Relaxed structures: Cmcm NiB(010) on Pca21 ZrO2(110)

9 cells of NiB(010) on 2 of ZrO2(110), with [30-1] along [1-11]; the film is strained by +0.4% and −4.4% in the plane and +2.3% along its normal. The learned potential PET-MAD placed the film on the substrate, for up to three pairs of terminations. DFT then relaxed up to 6 Å on each side of the interface, with the rest of the substrate held and the rest of the film rigid, and the same atoms of each slab alone.

The interface (54 B, 54 Ni, 80 O and 40 Zr atoms), relaxed in r2SCAN+rVV10:
228
Lattice="5.0854 7.3101 0 -5.0854 7.3101 0 0 0 43.2" pbc="T T F"
O 1.215 3.359 7.504
O -1.644 7.774 7.537
O 3.441 7.774 7.537
O 1.215 10.669 7.504
O -1.233 3.262 7.712
O -1.233 10.572 7.712
Zr -0.067 1.582 7.985
Zr 0.037 4.946 7.953
O -4.23 6.869 8.046
O 0.856 6.869 8.046
Zr -0.067 8.892 7.985
Zr 0.037 12.256 7.953
O -1.773 5.369 8.866
O 3.312 5.369 8.866
Zr -2.515 7.21 9.302
Zr 2.57 7.21 9.302
Zr -2.532 10.693 9.289
Zr 2.553 10.693 9.289
O -3.805 9.002 9.614
O 1.28 9.002 9.614
O 0.772 4.556 9.726
O -1.24 8.928 9.734
O 3.845 8.928 9.734
O 0.772 11.866 9.726
O -3.821 6.861 11.107
O 1.264 6.861 11.107
O -1.823 3.972 11.156
O -1.823 11.282 11.156
O -1.275 6.755 11.27
O 3.811 6.755 11.27
Zr 0.03 1.262 11.421
Zr 0.03 8.573 11.421
Zr -0.018 5.088 11.565
Zr -0.018 12.398 11.565
O 0.712 3.098 12.021
O 0.712 10.408 12.021
O -1.833 8.9 12.473
O 3.252 8.9 12.473
Zr -2.534 6.93 12.985
Zr 2.551 6.93 12.985
Zr -2.534 10.706 13.11
Zr 2.551 10.706 13.11
O 1.271 5.247 13.236
O 1.272 12.557 13.236
O -4.376 8.007 13.331
O 0.709 8.007 13.331
O -1.271 5.114 13.364
O -1.271 12.424 13.364
O 1.272 3.077 14.781
O -1.833 7.494 14.814
O 3.252 7.495 14.814
O 1.271 10.387 14.781
O -1.271 2.944 14.909
O -1.271 10.254 14.909
Zr 0.008 4.796 15.035
Zr 0.008 12.106 15.035
Zr 0.008 1.261 15.16
Zr 0.008 8.571 15.16
O -4.376 6.601 15.672
O 0.709 6.601 15.672
O -1.833 5.098 16.125
O 3.252 5.098 16.125
Zr -2.534 10.439 16.637
Zr 2.551 10.439 16.637
Zr -2.534 6.904 16.762
Zr 2.551 6.904 16.762
O -3.814 8.756 16.888
O 1.272 8.756 16.888
O 0.709 4.205 16.983
O -1.271 8.623 17.016
O 3.814 8.623 17.016
O 0.709 11.515 16.983
O -3.814 6.585 18.433
O 1.271 6.585 18.433
O -1.833 3.693 18.466
O -1.833 11.003 18.466
O -1.271 6.452 18.561
O 3.814 6.452 18.561
Zr 0.008 0.994 18.688
Zr 0.008 8.304 18.688
Zr 0.008 4.769 18.812
Zr 0.008 12.079 18.812
O 0.709 2.799 19.325
O 0.709 10.109 19.325
O -1.827 8.601 19.777
O 3.256 8.601 19.776
Zr -2.554 6.633 20.273
Zr 2.554 6.618 20.26
Zr -2.535 10.428 20.389
Zr 2.564 10.423 20.396
O 1.271 4.947 20.543
O 1.269 12.283 20.518
O 0.741 7.714 20.633
O -1.268 4.827 20.703
O -4.371 7.723 20.666
O -1.268 12.133 20.655
O 1.276 10.164 22.025
O 1.272 2.769 22.101
O 3.336 7.09 22.092
O -1.809 7.18 22.12
O -1.286 9.997 22.12
O -1.278 2.644 22.191
Zr -0.012 4.464 22.431
Zr -0.022 8.34 22.414
Zr -0.009 11.83 22.39
Zr -0.02 0.951 22.537
O -4.299 6.28 23.028
O 0.671 6.273 22.994
O 3.273 4.802 23.509
O -1.785 4.795 23.589
Zr -2.563 10.152 23.84
Zr 2.465 6.689 23.94
O 1.305 8.433 23.89
Zr 2.476 10.13 23.869
Zr -2.503 6.714 23.981
O -3.791 8.407 24.159
O 0.693 11.081 24.239
O 3.699 8.349 24.274
O -1.29 8.503 24.268
O 0.791 3.82 24.372
Ni 2.039 4.457 26.203
Ni -3.784 7.917 26.168
Ni -1.296 9.051 26.207
Ni 0.864 11.146 26.168
Ni -0.187 2.867 26.265
Ni -1.819 5.128 26.302
Ni 2.61 8.444 26.317
Ni 0.278 6.865 26.388
Ni -0.735 13.312 26.378
B -3.745 5.8 26.7
B 2.309 6.443 26.708
B -1.82 7.11 26.747
B 2.841 10.482 26.703
B -1.133 11.248 26.741
B 0.655 8.909 26.841
B -3.222 9.777 26.822
B -0.532 0.766 26.898
B 0.093 4.86 26.896
B -0.224 10.112 27.723
B -1.355 2.025 27.784
B 0.958 3.639 27.817
B -3.054 4.423 27.778
B 3.145 5.209 27.791
B -4.675 6.883 27.8
B 1.493 7.668 27.822
B -2.5 8.446 27.789
B -0.821 6.039 27.87
Ni 0.643 1.605 28.435
Ni 3.447 7.239 28.436
Ni -0.523 8.073 28.442
Ni 1.752 9.737 28.416
Ni 0.073 12.115 28.417
Ni -1.076 3.999 28.456
Ni 1.22 5.665 28.46
Ni -2.77 6.429 28.478
Ni -2.165 10.497 28.454
Ni -1.347 1.979 29.936
Ni 0.92 3.619 29.943
Ni 3.183 5.222 29.943
Ni -4.744 6.867 29.942
Ni 1.479 7.686 29.944
Ni -0.21 10.101 29.942
Ni -3.049 4.415 29.956
Ni -0.78 6.038 29.96
Ni -2.478 8.478 29.951
B 0.631 1.581 30.535
B -1.065 4.007 30.538
B 1.208 5.645 30.543
B 3.452 7.259 30.532
B -0.499 8.075 30.53
B 1.764 9.7 30.533
B -2.187 10.512 30.544
B 0.067 12.136 30.521
B -2.763 6.448 30.552
B -0.214 2.795 31.553
B 2.046 4.419 31.553
B -1.909 5.231 31.553
B 0.351 6.856 31.553
B -3.605 7.668 31.553
B 2.611 8.48 31.553
B -1.344 9.293 31.553
B 0.916 10.917 31.553
B -0.779 13.354 31.553
Ni -0.497 0.764 32.136
Ni -2.192 3.2 32.136
Ni 0.068 4.825 32.136
Ni -3.887 5.637 32.136
Ni 2.328 6.449 32.136
Ni -1.627 7.261 32.136
Ni 0.633 8.886 32.136
Ni -3.322 9.698 32.136
Ni -1.062 11.323 32.136
Ni -0.214 2.795 33.645
Ni 2.046 4.419 33.645
Ni -1.91 5.231 33.645
Ni 0.351 6.856 33.645
Ni -3.605 7.668 33.645
Ni 2.611 8.48 33.645
Ni -1.345 9.293 33.645
Ni 0.916 10.917 33.645
Ni -0.78 13.354 33.645
B -0.497 0.765 34.268
B -2.192 3.201 34.268
B 0.068 4.826 34.268
B -3.888 5.638 34.268
B 2.328 6.45 34.268
B -1.627 7.262 34.268
B 0.633 8.887 34.268
B -3.322 9.699 34.268
B -1.062 11.324 34.268
B -1.345 1.983 35.309
B 0.915 3.607 35.309
B -3.04 4.42 35.309
B 3.176 5.232 35.309
B -0.78 6.044 35.309
B -4.735 6.856 35.309
B 1.48 7.669 35.309
B -2.475 8.481 35.309
B -0.215 10.105 35.309
Ni 0.633 1.578 35.757
Ni -1.062 4.015 35.757
Ni 1.198 5.639 35.757
Ni -2.757 6.451 35.757
Ni 3.458 7.264 35.757
Ni -0.497 8.076 35.757
Ni 1.763 9.7 35.757
Ni -2.192 10.513 35.757
Ni 0.068 12.137 35.757

The strained slab of Cmcm NiB(010) alone (54 B and 54 Ni atoms), relaxed in r2SCAN+rVV10:
108
Lattice="5.0854 7.3101 0 -5.0854 7.3101 0 0 0 23.04" pbc="T T F"
Ni -0.193 2.778 6.813
Ni 2.067 4.403 6.813
Ni -1.888 5.215 6.813
Ni 0.372 6.84 6.813
Ni -3.583 7.652 6.813
Ni 2.632 8.464 6.813
Ni -1.323 9.276 6.813
Ni 0.937 10.901 6.813
Ni -0.758 13.338 6.813
B -0.475 0.748 7.241
B -2.171 3.185 7.241
B 0.09 4.809 7.241
B -3.866 5.621 7.241
B 2.35 6.433 7.241
B -1.605 7.246 7.241
B 0.655 8.87 7.241
B -3.301 9.682 7.241
B -1.04 11.307 7.241
B -1.323 1.966 8.286
B 0.937 3.591 8.286
B -3.018 4.403 8.286
B 3.197 5.215 8.286
B -0.758 6.027 8.286
B -4.713 6.839 8.286
B 1.502 7.652 8.286
B -2.453 8.464 8.286
B -0.193 10.088 8.286
Ni 0.655 1.56 8.924
Ni -1.04 3.997 8.924
Ni 1.22 5.621 8.924
Ni -2.735 6.433 8.924
Ni 3.48 7.246 8.924
Ni -0.475 8.058 8.924
Ni 1.785 9.682 8.924
Ni -2.17 10.495 8.924
Ni 0.09 12.119 8.924
Ni -1.323 1.966 10.424
Ni 0.938 3.591 10.424
Ni -3.018 4.403 10.424
Ni 3.198 5.215 10.424
Ni -0.757 6.027 10.424
Ni -4.713 6.84 10.424
Ni 1.503 7.652 10.424
Ni -2.453 8.464 10.424
Ni -0.192 10.089 10.424
B 0.655 1.56 11.007
B -1.04 3.997 11.007
B 1.22 5.621 11.007
B -2.735 6.433 11.007
B 3.48 7.246 11.007
B -0.475 8.058 11.007
B 1.785 9.682 11.007
B -2.17 10.495 11.007
B 0.09 12.119 11.007
B -0.192 2.778 12.024
B 2.068 4.403 12.024
B -1.888 5.215 12.024
B 0.373 6.84 12.024
B -3.583 7.652 12.024
B 2.633 8.464 12.024
B -1.322 9.276 12.024
B 0.938 10.901 12.024
B -0.757 13.338 12.024
Ni -0.475 0.747 12.606
Ni -2.17 3.184 12.606
Ni 0.09 4.809 12.606
Ni -3.865 5.621 12.606
Ni 2.35 6.433 12.606
Ni -1.605 7.245 12.606
Ni 0.655 8.87 12.606
Ni -3.3 9.682 12.606
Ni -1.04 11.307 12.606
Ni -0.192 2.779 14.115
Ni 2.068 4.403 14.115
Ni -1.888 5.215 14.115
Ni 0.373 6.84 14.115
Ni -3.583 7.652 14.115
Ni 2.633 8.464 14.115
Ni -1.323 9.277 14.115
Ni 0.938 10.901 14.115
Ni -0.758 13.338 14.115
B -0.475 0.748 14.739
B -2.17 3.185 14.739
B 0.09 4.81 14.739
B -3.866 5.622 14.739
B 2.35 6.434 14.739
B -1.605 7.246 14.739
B 0.655 8.871 14.739
B -3.3 9.683 14.739
B -1.04 11.307 14.739
B -1.323 1.967 15.78
B 0.937 3.591 15.78
B -3.018 4.404 15.78
B 3.198 5.216 15.78
B -0.758 6.028 15.78
B -4.713 6.84 15.78
B 1.502 7.652 15.78
B -2.453 8.465 15.78
B -0.193 10.089 15.78
Ni 0.655 1.562 16.227
Ni -1.04 3.999 16.227
Ni 1.22 5.623 16.227
Ni -2.735 6.435 16.227
Ni 3.48 7.248 16.227
Ni -0.475 8.06 16.227
Ni 1.785 9.684 16.227
Ni -2.171 10.497 16.227
Ni 0.09 12.121 16.227

The interface (54 B, 54 Ni, 80 O and 40 Zr atoms), relaxed in r2SCAN+rVV10:
228
Lattice="5.0854 7.3101 0 -5.0854 7.3101 0 0 0 43.2" pbc="T T F"
O -2.263 5.507 7.046
O 2.822 5.507 7.046
Zr 2.353 3.627 7.812
Zr 2.353 10.938 7.812
O -1.233 8.893 7.916
O 3.853 8.893 7.916
O -3.714 8.977 7.934
O 1.371 8.977 7.934
Zr -2.463 7.285 7.977
Zr 2.622 7.285 7.977
O 0.573 4.38 8.076
O 0.573 11.69 8.076
O -3.842 6.842 9.433
O 1.244 6.842 9.433
O -1.921 4.057 9.516
O -1.921 11.367 9.516
Zr 0.016 1.344 9.551
O -1.265 6.774 9.609
O 3.82 6.774 9.609
Zr 0.017 8.654 9.551
Zr 0.008 5.056 9.872
Zr 0.008 12.366 9.872
O 0.665 3.089 10.395
O 0.665 10.399 10.395
O -1.873 8.928 10.76
O 3.212 8.928 10.76
Zr -2.566 6.98 11.348
Zr 2.52 6.98 11.348
Zr -2.551 10.694 11.477
Zr 2.534 10.694 11.477
O 1.275 5.254 11.585
O 1.275 12.564 11.585
O -1.274 5.104 11.701
O -4.384 8.011 11.655
O 0.701 8.011 11.655
O -1.274 12.414 11.701
O 1.272 3.077 13.117
O -1.833 7.494 13.15
O 3.252 7.495 13.15
O 1.271 10.387 13.117
O -1.271 2.944 13.245
O -1.271 10.254 13.245
Zr 0.008 4.796 13.371
Zr 0.008 12.106 13.371
Zr 0.008 1.261 13.496
Zr 0.008 8.571 13.496
O -4.376 6.601 14.008
O 0.709 6.601 14.008
O -1.833 5.098 14.46
O 3.252 5.098 14.46
Zr -2.534 10.439 14.972
Zr 2.551 10.439 14.972
Zr -2.534 6.904 15.097
Zr 2.551 6.904 15.097
O -3.814 8.756 15.224
O 1.272 8.756 15.224
O 0.709 4.205 15.319
O 0.709 11.515 15.319
O -1.271 8.623 15.352
O 3.814 8.623 15.352
O -1.833 3.693 16.802
O -3.814 6.585 16.769
O 1.271 6.585 16.769
O -1.833 11.003 16.802
O -1.271 6.452 16.897
O 3.814 6.452 16.897
Zr 0.008 0.994 17.023
Zr 0.008 8.304 17.023
Zr 0.008 4.769 17.148
Zr 0.008 12.079 17.148
O 0.709 2.799 17.66
O 0.709 10.109 17.66
O -1.834 8.607 18.112
O 3.252 8.607 18.112
Zr -2.534 6.637 18.625
Zr 2.551 6.637 18.625
Zr -2.534 10.412 18.75
Zr 2.551 10.412 18.75
O 1.272 4.954 18.876
O 1.271 12.264 18.876
O -1.271 4.821 19.004
O -4.376 7.713 18.971
O 0.709 7.713 18.971
O -1.271 12.131 19.004
O 1.28 2.784 20.415
O 1.273 10.079 20.417
O -1.257 2.642 20.534
O -1.836 7.217 20.456
O 3.225 7.206 20.469
Zr 0.002 4.506 20.639
O -1.267 9.955 20.552
Zr 0.005 11.801 20.651
Zr -0.001 0.956 20.777
Zr 0.004 8.272 20.784
O 0.665 6.305 21.348
O 0.66 13.594 21.327
O -1.889 4.796 21.668
O 3.231 4.798 21.721
Zr -2.53 10.171 22.307
Zr 2.576 10.167 22.293
Zr -2.529 6.578 22.438
Zr 2.557 6.583 22.459
O -3.804 8.439 22.491
O 0.703 3.91 22.571
O 1.282 8.439 22.562
O 0.675 11.16 22.627
O -1.285 8.392 22.7
O 3.812 8.366 22.681
O -1.847 3.513 24.034
O -1.191 6.195 23.996
O 3.878 6.22 24.039
O -3.787 6.296 24.103
O -1.918 10.865 24.117
Zr 0.073 0.555 24.17
O 1.284 6.26 24.189
Zr 0.044 7.838 24.17
Zr -0.08 4.404 24.312
Zr -0.16 11.753 24.315
O 0.559 2.446 24.814
O 0.389 9.732 25.098
Ni 1.612 10.416 26.645
Ni 0.405 2.36 26.698
Ni 1.052 6.416 26.732
Ni -0.714 8.99 26.68
Ni 2.811 4.053 26.75
Ni -2.891 7.24 26.775
Ni 3.271 8.099 26.847
Ni -1.247 4.897 26.878
Ni -0.128 12.966 26.87
B 0.176 0.359 27.232
B 0.743 4.434 27.221
B -0.888 6.934 27.201
B -1.533 2.814 27.284
B -3.248 5.206 27.26
B 3.006 6.06 27.287
B 1.289 8.444 27.317
B -2.655 9.302 27.252
B -0.342 10.984 27.336
B 1.588 3.222 28.21
B -1.774 8.099 28.245
B -0.657 1.593 28.302
B -2.414 3.996 28.254
B -0.076 5.682 28.294
B -4.033 6.485 28.292
B 2.138 7.243 28.305
B 0.475 9.72 28.274
B -1.253 12.154 28.349
Ni -0.372 3.62 28.893
Ni 1.865 5.239 28.926
Ni -2.07 6.078 28.914
Ni 4.142 6.875 28.942
Ni 0.166 7.691 28.926
Ni -3.77 8.519 28.887
Ni 2.432 9.31 28.936
Ni -1.518 10.115 28.909
Ni 0.758 11.755 28.949
Ni -0.656 1.6 30.421
Ni 1.591 3.219 30.412
Ni -2.353 4.031 30.419
Ni -0.102 5.655 30.422
Ni -4.047 6.487 30.425
Ni 2.155 7.276 30.431
Ni -1.799 8.101 30.416
Ni 0.459 9.72 30.427
Ni -1.235 12.148 30.434
B -0.382 3.627 31.007
B 1.872 5.247 31.016
B -2.077 6.065 31.004
B 4.139 6.877 31.016
B 0.176 7.685 31.018
B -3.769 8.507 31.01
B 2.445 9.314 31.016
B -1.522 10.12 31.009
B 0.753 11.755 31.022
B 0.464 2.41 32.031
B 2.724 4.034 32.031
B -1.231 4.846 32.031
B 1.029 6.471 32.031
B -2.926 7.283 32.031
B 3.29 8.095 32.031
B -0.666 8.908 32.031
B 1.594 10.532 32.031
B -0.101 12.969 32.031
Ni 0.181 0.379 32.613
Ni -1.514 2.815 32.613
Ni 0.747 4.44 32.613
Ni -3.209 5.252 32.613
Ni 3.007 6.064 32.613
Ni -0.949 6.877 32.613
Ni 1.312 8.501 32.613
Ni -2.644 9.313 32.613
Ni -0.384 10.938 32.613
Ni 0.464 2.41 34.122
Ni 2.724 4.034 34.122
Ni -1.231 4.846 34.122
Ni 1.029 6.471 34.122
Ni -2.926 7.283 34.122
Ni 3.289 8.095 34.122
Ni -0.666 8.908 34.122
Ni 1.594 10.532 34.122
Ni -0.101 12.969 34.122
B 0.181 0.38 34.745
B -1.514 2.816 34.745
B 0.746 4.441 34.745
B -3.209 5.253 34.745
B 3.007 6.065 34.745
B -0.949 6.877 34.745
B 1.311 8.502 34.745
B -2.644 9.314 34.745
B -0.384 10.939 34.745
B -0.666 1.598 35.787
B 1.594 3.222 35.787
B -2.361 4.035 35.787
B -0.101 5.659 35.787
B -4.056 6.471 35.787
B 2.159 7.284 35.787
B -1.796 8.096 35.787
B 0.464 9.72 35.787
B -1.231 12.157 35.787
Ni -0.384 3.63 36.234
Ni 1.876 5.254 36.234
Ni -2.079 6.067 36.234
Ni 4.137 6.879 36.234
Ni 0.181 7.691 36.234
Ni -3.774 8.503 36.234
Ni 2.441 9.315 36.234
Ni -1.514 10.128 36.234
Ni 0.746 11.752 36.234
